Relaxed structures from a DFT study of interstitial F at the 90° Shockley partial in Ge (Fd-3m)

They can include metastable forms and reference structures, such as a clean host or a free molecule. Learned potentials proposed many of the starting structures, and made any amorphous part.

The defect in the dipole's cell (FGe576), relaxed in r2SCAN:
577
Lattice="19.6782 -19.7375 0.0104 21.9969 19.7375 -0.0297 0 0 16.0607" pbc="T T T"
Ge 20.502 -16.853 0.014
Ge 22.785 -16.017 0.014
Ge 15.732 -13.565 0.01
Ge 22.693 -13.557 0.01
Ge 18.049 -12.738 0.013
Ge 24.973 -12.692 0.008
Ge 11.007 -10.3 0.014
Ge 18.018 -10.27 0.01
Ge 24.947 -10.247 0.005
Ge 20.339 -9.452 0.008
Ge 20.37 -6.989 0.01
Ge 27.27 -6.988 -0.005
Ge 15.73 -6.159 0.003
Ge 22.692 -6.168 0.006
Ge 29.575 -6.178 0.015
Ge 8.614 -6.145 0.008
Ge 15.834 -3.689 0.005
Ge 22.799 -3.707 0.009
Ge 29.594 -3.73 0.005
Ge 3.831 -2.877 0.019
Ge 18.206 -2.88 0.004
Ge 25.126 -2.89 -0.004
Ge 18.523 -0.426 0.011
Ge 1.129 0.416 0.029
Ge 20.856 0.415 -0.008
Ge 35.521 2.823 -0.008
Ge 7.673 2.919 -0.004
Ge 21.156 2.869 0.003
Ge 14.358 3.019 0.018
Ge 30.608 3.576 0.03
Ge 23.504 3.696 0
Ge 37.824 3.705 -0.006
Ge 16.662 3.763 0.005
Ge 30.65 6.077 0.014
Ge 16.723 6.201 0.007
Ge 23.616 6.161 0
Ge 32.996 6.932 -0.016
Ge 19.029 7.004 0
Ge 25.958 6.971 0
Ge 25.985 9.442 -0.003
Ge 12.158 9.461 -0.014
Ge 19.05 9.454 0.001
Ge 14.46 10.253 0.023
Ge 21.354 10.28 -0.007
Ge 28.318 10.259 0.007
Ge 21.316 12.74 -0.01
Ge 28.291 12.738 -0.006
Ge 16.721 13.506 -0.016
Ge 23.622 13.564 -0.012
Ge 23.523 16.026 -0.015
Ge 18.895 16.835 -0.017
Ge 31.91 -2.981 0.142
Ge 3.494 -0.412 0.081
Ge 7.95 0.45 0.072
Ge 14.433 12.685 0.055
Ge 13.925 0.641 0.276
Ge 32.475 -0.633 0.649
Ge 11.604 0.649 1.306
Ge 34.782 -0.628 1.712
Ge 11.042 3.002 1.843
Ge 12.197 -6.084 1.943
Ge 12.234 -3.578 1.876
Ge 8.717 7.07 1.939
Ge 17.045 -16.852 2.02
Ge 19.339 -16.015 2.024
Ge 19.232 -13.556 2.017
Ge 26.124 -13.524 2
Ge 14.5 -12.797 2.016
Ge 21.535 -12.731 2.015
Ge 14.499 -10.3 2.009
Ge 21.501 -10.272 2.012
Ge 28.377 -10.245 1.984
Ge 16.837 -9.465 2.019
Ge 30.69 -9.489 2.002
Ge 9.838 -9.439 2.023
Ge 23.804 -9.438 2.014
Ge 30.68 -7.069 2.005
Ge 16.873 -6.984 2.023
Ge 23.833 -6.985 2.013
Ge 9.844 -6.929 2.012
Ge 19.217 -6.171 2.019
Ge 26.143 -6.167 2.005
Ge 5.035 -3.688 2.033
Ge 19.326 -3.702 2.025
Ge 26.235 -3.713 2.007
Ge 35.217 -3.016 2.003
Ge 21.673 -2.876 2.013
Ge 28.549 -2.913 2.041
Ge 7.357 -2.827 2.043
Ge 14.678 -2.817 1.989
Ge 21.953 -0.418 2.004
Ge 28.781 -0.449 1.966
Ge 17.491 0.421 2.042
Ge 24.314 0.406 1.955
Ge 39.371 0.42 1.985
Ge 4.264 2.889 2.014
Ge 17.72 2.879 2.017
Ge 24.657 2.861 2.002
Ge 34.168 3.526 1.993
Ge 20.042 3.702 2.012
Ge 27.049 3.651 1.983
Ge 6.51 3.77 1.981
Ge 13.272 3.898 1.998
Ge 34.156 6.049 1.988
Ge 27.125 6.13 2.004
Ge 20.15 6.161 2.008
Ge 13.299 6.304 2.011
Ge 29.489 6.92 2.033
Ge 15.611 7.033 2.015
Ge 22.47 6.991 2.005
Ge 29.507 9.424 2.013
Ge 15.612 9.461 2.026
Ge 22.503 9.455 2.004
Ge 17.906 10.279 2.008
Ge 24.824 10.279 2.001
Ge 17.866 12.724 2.005
Ge 24.797 12.747 1.999
Ge 20.154 13.555 1.999
Ge 27.118 13.58 2.001
Ge 20.052 16.008 1.989
Ge 22.332 16.848 1.991
Ge 22.018 19.312 2.001
Ge 32.969 -6.277 2.097
Ge 32.95 -3.852 2.149
Ge 15.177 -0.385 2.087
Ge 4.67 0.436 2.087
Ge 31.704 2.764 2.103
Ge 7.084 -0.355 2.197
Ge 31.086 0.353 2.39
Ge 11.741 -0.357 3.608
Ge 35.757 0.351 3.816
Ge 11.13 -2.766 3.91
Ge 38.172 -0.436 3.93
Ge 9.888 3.855 3.864
Ge 9.873 6.279 3.924
Ge 20.512 -16.849 4.03
Ge 22.792 -16.01 4.032
Ge 15.724 -13.584 4.018
Ge 22.689 -13.557 4.024
Ge 18.044 -12.751 4.022
Ge 24.977 -12.727 4.018
Ge 11.005 -10.307 4.026
Ge 18.019 -10.283 4.021
Ge 24.938 -10.281 4.017
Ge 20.34 -9.46 4.02
Ge 27.231 -9.464 4
Ge 13.332 -9.431 4.008
Ge 20.375 -6.996 4.02
Ge 27.234 -7.035 4.011
Ge 13.35 -6.926 3.986
Ge 29.545 -6.305 4.014
Ge 22.695 -6.165 4.018
Ge 8.683 -6.057 4.03
Ge 15.711 -6.132 4.028
Ge 29.567 -3.9 4.026
Ge 36.33 -3.769 4.037
Ge 22.802 -3.706 4.017
Ge 15.787 -3.65 4.037
Ge 8.671 -3.535 4.023
Ge 3.802 -2.886 4.03
Ge 18.181 -2.865 4.033
Ge 25.124 -2.884 4.011
Ge 3.476 -0.421 4.036
Ge 25.346 -0.424 3.993
Ge 1.15 0.425 4.01
Ge 20.862 0.415 4.044
Ge 27.662 0.381 3.951
Ge 28.154 2.817 4.033
Ge 35.483 2.823 3.974
Ge 14.293 2.908 3.983
Ge 21.163 2.871 4.019
Ge 7.622 3.018 4.015
Ge 16.606 3.709 4.019
Ge 23.511 3.697 4.007
Ge 37.806 3.684 3.987
Ge 16.701 6.163 4.02
Ge 23.624 6.167 4.009
Ge 32.995 6.92 4.007
Ge 19.011 6.981 4.013
Ge 25.967 6.985 4.005
Ge 12.161 7.073 4.016
Ge 19.039 9.435 4.011
Ge 12.153 9.493 4.021
Ge 26.002 9.464 4.006
Ge 14.467 10.246 4.04
Ge 21.343 10.269 4.011
Ge 28.342 10.295 4.012
Ge 21.308 12.729 4.007
Ge 28.339 12.792 4.004
Ge 16.719 13.524 4.022
Ge 23.611 13.554 4.004
Ge 23.504 16.013 3.997
Ge 18.899 16.848 3.994
Ge 18.494 -0.41 4.094
Ge 14.034 0.446 4.066
Ge 30.603 3.569 4.142
Ge 30.641 6.076 4.075
Ge 14.447 12.669 4.07
Ge 31.798 -3.003 4.173
Ge 8.05 0.63 4.3
Ge 31.235 -0.647 4.7
Ge 10.36 0.64 5.342
Ge 28.919 -0.64 5.755
Ge 34.893 -0.45 5.943
Ge 39.348 0.41 5.938
Ge 10.922 2.982 5.872
Ge 17.015 -16.863 6.03
Ge 19.319 -16.029 6.035
Ge 19.221 -13.567 6.034
Ge 26.122 -13.508 6.04
Ge 14.549 -12.744 6.026
Ge 21.526 -12.742 6.033
Ge 14.524 -10.265 6.013
Ge 21.49 -10.283 6.031
Ge 28.384 -10.256 6.003
Ge 23.794 -9.456 6.024
Ge 30.686 -9.46 6.038
Ge 9.837 -9.446 6.036
Ge 16.857 -9.448 6.026
Ge 16.889 -6.978 6.024
Ge 23.816 -7.006 6.027
Ge 30.679 -7.039 6.046
Ge 9.843 -6.94 6.033
Ge 19.231 -6.167 6.026
Ge 26.122 -6.202 6.02
Ge 12.191 -6.092 6.01
Ge 26.184 -3.763 6.024
Ge 5.017 -3.708 6.027
Ge 19.342 -3.705 6.027
Ge 12.22 -3.589 5.986
Ge 28.488 -3.02 6.011
Ge 21.689 -2.874 6.027
Ge 35.169 -2.92 6.023
Ge 7.32 -2.822 6.019
Ge 21.985 -0.42 6.04
Ge 24.319 0.421 6.023
Ge 4.27 2.901 6.028
Ge 17.703 2.873 6.031
Ge 24.636 2.876 6.025
Ge 13.233 3.743 6
Ge 20.034 3.696 6.023
Ge 27.009 3.685 6.023
Ge 34.31 3.66 6.022
Ge 6.521 3.793 6.044
Ge 34.226 6.138 6.012
Ge 13.268 6.19 6.008
Ge 20.145 6.159 6.022
Ge 27.11 6.157 6.022
Ge 8.732 7.048 5.959
Ge 15.576 6.987 6.028
Ge 22.469 6.982 6.018
Ge 15.596 9.427 6.042
Ge 22.501 9.447 6.017
Ge 29.497 9.45 6.028
Ge 17.898 10.246 6.019
Ge 24.822 10.27 6.014
Ge 17.87 12.691 6.013
Ge 24.79 12.737 6.009
Ge 20.15 13.555 6.012
Ge 27.109 13.563 6.01
Ge 20.058 16.016 6.005
Ge 22.341 16.852 6.006
Ge 22.036 19.32 5.98
Ge 32.979 -6.265 6.084
Ge 32.95 -3.842 6.134
Ge 14.632 -2.816 6.07
Ge 6.804 -0.383 6.129
Ge 4.502 0.433 6.068
Ge 17.315 0.428 6.102
Ge 31.984 2.797 6.131
Ge 29.466 6.96 6.05
Ge 14.891 -0.347 6.207
Ge 32.612 0.382 6.42
Ge 10.229 -0.389 7.621
Ge 10.853 -2.802 7.917
Ge 27.953 0.345 7.856
Ge 36.036 0.38 7.921
Ge 9.89 3.842 7.913
Ge 20.503 -16.853 8.044
Ge 22.786 -16.017 8.043
Ge 15.732 -13.565 8.041
Ge 22.693 -13.557 8.04
Ge 18.05 -12.737 8.043
Ge 24.973 -12.691 8.038
Ge 11.007 -10.299 8.045
Ge 18.02 -10.268 8.04
Ge 24.947 -10.247 8.035
Ge 13.343 -9.456 8.024
Ge 20.341 -9.449 8.038
Ge 27.249 -9.43 8.01
Ge 13.377 -6.967 8.001
Ge 20.375 -6.985 8.04
Ge 27.269 -6.988 8.028
Ge 15.73 -6.16 8.033
Ge 22.699 -6.161 8.036
Ge 29.577 -6.189 8.048
Ge 8.613 -6.144 8.038
Ge 36.324 -3.794 8.005
Ge 8.529 -3.667 8.028
Ge 15.834 -3.689 8.035
Ge 22.809 -3.697 8.039
Ge 3.831 -2.877 8.05
Ge 18.206 -2.879 8.035
Ge 25.141 -2.875 8.032
Ge 18.522 -0.426 8.044
Ge 25.525 -0.428 7.967
Ge 38.34 -0.434 7.982
Ge 20.856 0.416 8.026
Ge 28.204 2.816 7.992
Ge 35.521 2.819 8.032
Ge 7.673 2.919 8.027
Ge 21.153 2.871 8.034
Ge 14.357 3.02 8.049
Ge 23.499 3.699 8.033
Ge 37.824 3.705 8.023
Ge 16.66 3.764 8.037
Ge 30.649 6.086 8.042
Ge 16.723 6.201 8.038
Ge 23.613 6.164 8.031
Ge 9.865 6.265 7.968
Ge 32.997 6.933 8.019
Ge 12.164 7.039 8.011
Ge 19.028 7.005 8.031
Ge 25.953 6.979 8.03
Ge 25.983 9.448 8.026
Ge 12.158 9.461 8.019
Ge 19.049 9.455 8.031
Ge 14.462 10.25 8.049
Ge 21.353 10.281 8.024
Ge 28.316 10.263 8.036
Ge 21.316 12.74 8.02
Ge 28.29 12.741 8.023
Ge 16.722 13.507 8.012
Ge 23.622 13.565 8.019
Ge 23.523 16.027 8.016
Ge 18.897 16.835 8.01
Ge 29.611 -3.743 8.061
Ge 3.494 -0.412 8.111
Ge 1.129 0.416 8.059
Ge 7.95 0.45 8.103
Ge 30.621 3.58 8.067
Ge 14.435 12.681 8.079
Ge 31.924 -2.986 8.178
Ge 13.923 0.642 8.308
Ge 32.481 -0.64 8.699
Ge 11.603 0.65 9.337
Ge 34.791 -0.632 9.75
Ge 12.234 -3.577 9.906
Ge 11.042 3.002 9.874
Ge 17.045 -16.852 10.049
Ge 19.232 -13.555 10.048
Ge 26.123 -13.524 10.03
Ge 14.502 -12.796 10.047
Ge 21.535 -12.731 10.045
Ge 14.501 -10.298 10.04
Ge 21.502 -10.271 10.043
Ge 28.376 -10.245 10.015
Ge 16.839 -9.463 10.049
Ge 30.689 -9.488 10.034
Ge 23.805 -9.436 10.044
Ge 30.679 -7.068 10.045
Ge 23.836 -6.982 10.044
Ge 9.845 -6.927 10.041
Ge 19.219 -6.169 10.049
Ge 26.146 -6.163 10.037
Ge 12.198 -6.083 9.973
Ge 26.244 -3.708 10.044
Ge 35.225 -3.022 10.033
Ge 21.679 -2.874 10.045
Ge 14.678 -2.816 10.02
Ge 21.972 -0.417 10.026
Ge 28.814 -0.444 9.991
Ge 24.346 0.405 9.98
Ge 39.369 0.42 10.013
Ge 4.264 2.889 10.045
Ge 17.72 2.88 10.048
Ge 24.663 2.862 10.026
Ge 34.172 3.528 10.031
Ge 20.042 3.703 10.044
Ge 27.054 3.652 10.028
Ge 6.509 3.77 10.011
Ge 13.272 3.898 10.03
Ge 27.128 6.132 10.023
Ge 34.159 6.052 10.023
Ge 20.149 6.162 10.039
Ge 13.299 6.304 10.043
Ge 15.61 7.034 10.046
Ge 22.47 6.991 10.038
Ge 8.716 7.069 9.97
Ge 29.507 9.43 10.04
Ge 22.502 9.456 10.035
Ge 17.906 10.279 10.038
Ge 24.824 10.278 10.034
Ge 17.866 12.724 10.034
Ge 24.797 12.747 10.03
Ge 20.154 13.555 10.029
Ge 27.117 13.58 10.032
Ge 20.051 16.008 10.019
Ge 22.331 16.848 10.021
Ge 22.016 19.312 10.029
Ge 19.339 -16.015 10.052
Ge 9.839 -9.436 10.054
Ge 16.875 -6.982 10.053
Ge 32.975 -6.292 10.121
Ge 5.034 -3.688 10.064
Ge 19.33 -3.7 10.054
Ge 28.559 -2.907 10.082
Ge 7.357 -2.827 10.073
Ge 15.177 -0.384 10.117
Ge 4.67 0.435 10.118
Ge 17.491 0.423 10.073
Ge 31.712 2.764 10.143
Ge 29.49 6.928 10.063
Ge 15.612 9.462 10.055
Ge 32.966 -3.874 10.176
Ge 7.084 -0.355 10.227
Ge 31.115 0.347 10.447
Ge 11.74 -0.357 11.639
Ge 11.13 -2.766 11.941
Ge 35.761 0.353 11.855
Ge 9.887 3.856 11.895
Ge 24.977 -12.726 12.048
Ge 24.938 -10.28 12.047
Ge 27.231 -9.461 12.03
Ge 13.335 -9.426 12.039
Ge 27.235 -7.032 12.045
Ge 13.352 -6.922 12.016
Ge 29.54 -6.285 12.048
Ge 22.695 -6.165 12.05
Ge 22.807 -3.706 12.048
Ge 25.366 -0.43 12.024
Ge 38.173 -0.436 11.961
Ge 1.148 0.425 12.04
Ge 27.669 0.396 11.96
Ge 35.484 2.826 12.016
Ge 14.294 2.909 12.014
Ge 21.169 2.87 12.048
Ge 7.621 3.019 12.046
Ge 23.52 3.692 12.038
Ge 37.806 3.683 12.016
Ge 23.628 6.163 12.039
Ge 9.872 6.28 11.954
Ge 33.002 6.93 12.041
Ge 19.011 6.982 12.045
Ge 25.973 6.975 12.035
Ge 12.161 7.074 12.047
Ge 19.039 9.435 12.042
Ge 26.004 9.457 12.036
Ge 21.343 10.269 12.043
Ge 28.343 10.293 12.043
Ge 21.307 12.729 12.038
Ge 28.339 12.79 12.035
Ge 23.61 13.553 12.035
Ge 23.503 16.013 12.028
Ge 18.901 16.848 12.025
Ge 20.511 -16.849 12.06
Ge 22.791 -16.01 12.062
Ge 15.725 -13.583 12.05
Ge 22.689 -13.557 12.054
Ge 18.044 -12.751 12.052
Ge 11.009 -10.301 12.057
Ge 18.02 -10.282 12.051
Ge 20.341 -9.46 12.05
Ge 20.376 -6.996 12.051
Ge 8.683 -6.057 12.061
Ge 15.713 -6.13 12.058
Ge 29.567 -3.877 12.085
Ge 36.334 -3.774 12.07
Ge 15.79 -3.648 12.066
Ge 8.671 -3.535 12.054
Ge 3.802 -2.887 12.061
Ge 18.183 -2.864 12.062
Ge 25.13 -2.888 12.051
Ge 3.475 -0.421 12.066
Ge 18.502 -0.409 12.12
Ge 14.034 0.446 12.096
Ge 20.873 0.414 12.068
Ge 28.179 2.823 12.064
Ge 16.607 3.71 12.05
Ge 30.651 6.089 12.096
Ge 16.701 6.165 12.052
Ge 12.152 9.494 12.053
Ge 14.467 10.245 12.071
Ge 14.448 12.667 12.103
Ge 16.72 13.521 12.052
Ge 31.825 -3.03 12.189
Ge 30.614 3.594 12.171
Ge 8.049 0.63 12.33
Ge 31.268 -0.702 12.715
Ge 10.36 0.64 13.373
Ge 28.987 -0.476 13.795
Ge 10.922 2.982 13.903
Ge 14.528 -10.26 14.044
Ge 28.384 -10.254 14.033
Ge 12.191 -6.092 14.04
Ge 12.221 -3.588 14.016
Ge 28.481 -2.924 14.04
Ge 7.32 -2.822 14.05
Ge 34.901 -0.458 13.98
Ge 39.348 0.409 13.97
Ge 13.233 3.743 14.03
Ge 34.234 6.139 14.042
Ge 13.268 6.19 14.038
Ge 8.732 7.049 13.989
Ge 22.472 6.98 14.047
Ge 22.502 9.445 14.047
Ge 24.824 10.265 14.044
Ge 17.869 12.69 14.046
Ge 24.791 12.733 14.039
Ge 20.149 13.556 14.043
Ge 27.11 13.561 14.041
Ge 20.057 16.016 14.038
Ge 22.34 16.852 14.037
Ge 22.035 19.321 14.011
Ge 17.013 -16.863 14.061
Ge 19.317 -16.029 14.066
Ge 19.22 -13.567 14.064
Ge 26.122 -13.508 14.07
Ge 14.551 -12.738 14.057
Ge 21.525 -12.744 14.063
Ge 21.489 -10.285 14.061
Ge 23.792 -9.458 14.054
Ge 30.684 -9.455 14.068
Ge 9.837 -9.446 14.066
Ge 16.859 -9.445 14.056
Ge 16.891 -6.975 14.054
Ge 23.815 -7.009 14.058
Ge 30.676 -7.033 14.074
Ge 9.844 -6.94 14.064
Ge 32.98 -6.268 14.119
Ge 19.231 -6.166 14.056
Ge 26.118 -6.2 14.051
Ge 26.208 -3.762 14.059
Ge 5.017 -3.709 14.057
Ge 19.343 -3.704 14.056
Ge 21.689 -2.874 14.056
Ge 35.174 -2.924 14.056
Ge 14.633 -2.815 14.099
Ge 21.99 -0.42 14.066
Ge 4.501 0.432 14.098
Ge 17.32 0.428 14.129
Ge 24.325 0.415 14.055
F 29.809 1.381 14.058
Ge 4.269 2.901 14.059
Ge 17.707 2.873 14.061
Ge 24.647 2.871 14.056
Ge 20.039 3.695 14.052
Ge 27.023 3.671 14.059
Ge 34.294 3.664 14.053
Ge 6.521 3.793 14.074
Ge 27.117 6.143 14.054
Ge 20.147 6.158 14.052
Ge 15.576 6.989 14.06
Ge 29.471 6.957 14.079
Ge 15.595 9.429 14.075
Ge 29.499 9.445 14.058
Ge 17.897 10.246 14.05
Ge 32.956 -3.848 14.168
Ge 6.804 -0.383 14.159
Ge 14.894 -0.347 14.235
Ge 31.966 2.787 14.153
Ge 32.628 0.385 14.421
Ge 10.228 -0.39 15.651
Ge 10.853 -2.803 15.947
Ge 27.881 0.315 15.905
Ge 9.89 3.842 15.944
Ge 27.248 -9.429 16.041
Ge 13.377 -6.967 16.031
Ge 36.322 -3.796 16.039
Ge 25.486 -0.447 16.022
Ge 38.343 -0.433 16.016
Ge 36.042 0.383 15.951
Ge 28.202 2.781 16.031
Ge 9.865 6.265 15.998
Ge 12.164 7.039 16.041
Ge 13.343 -9.455 16.054
Ge 8.53 -3.668 16.059
